Relaxed crystal structures

Hf4SiC2 (Cmcm), relaxed in PBEsol:
{"group": "Cmcm", "cell": {"a": 3.345, "b": 11.027, "c": 11.471}, "sites": [["Hf", "4a", 0, 0, 0], ["Hf", "4c", 0, 0.426, 0.25], ["Hf", "8f", 0, 0.2641, 0.609], ["Si", "4c", 0, 0.1087, 0.25], ["C", "8f", 0, 0.3642, 0.0612]]}

Zr4ZnC2 (Cmcm), relaxed in r2SCAN:
{"group": "Cmcm", "cell": {"a": 3.415, "b": 11.327, "c": 11.9}, "sites": [["Zr", "4a", 0, 0, 0], ["Zr", "4c", 0, 0.4269, 0.25], ["Zr", "8f", 0, 0.2615, 0.6072], ["Zn", "4c", 0, 0.1121, 0.25], ["C", "8f", 0, 0.3635, 0.0596]]}
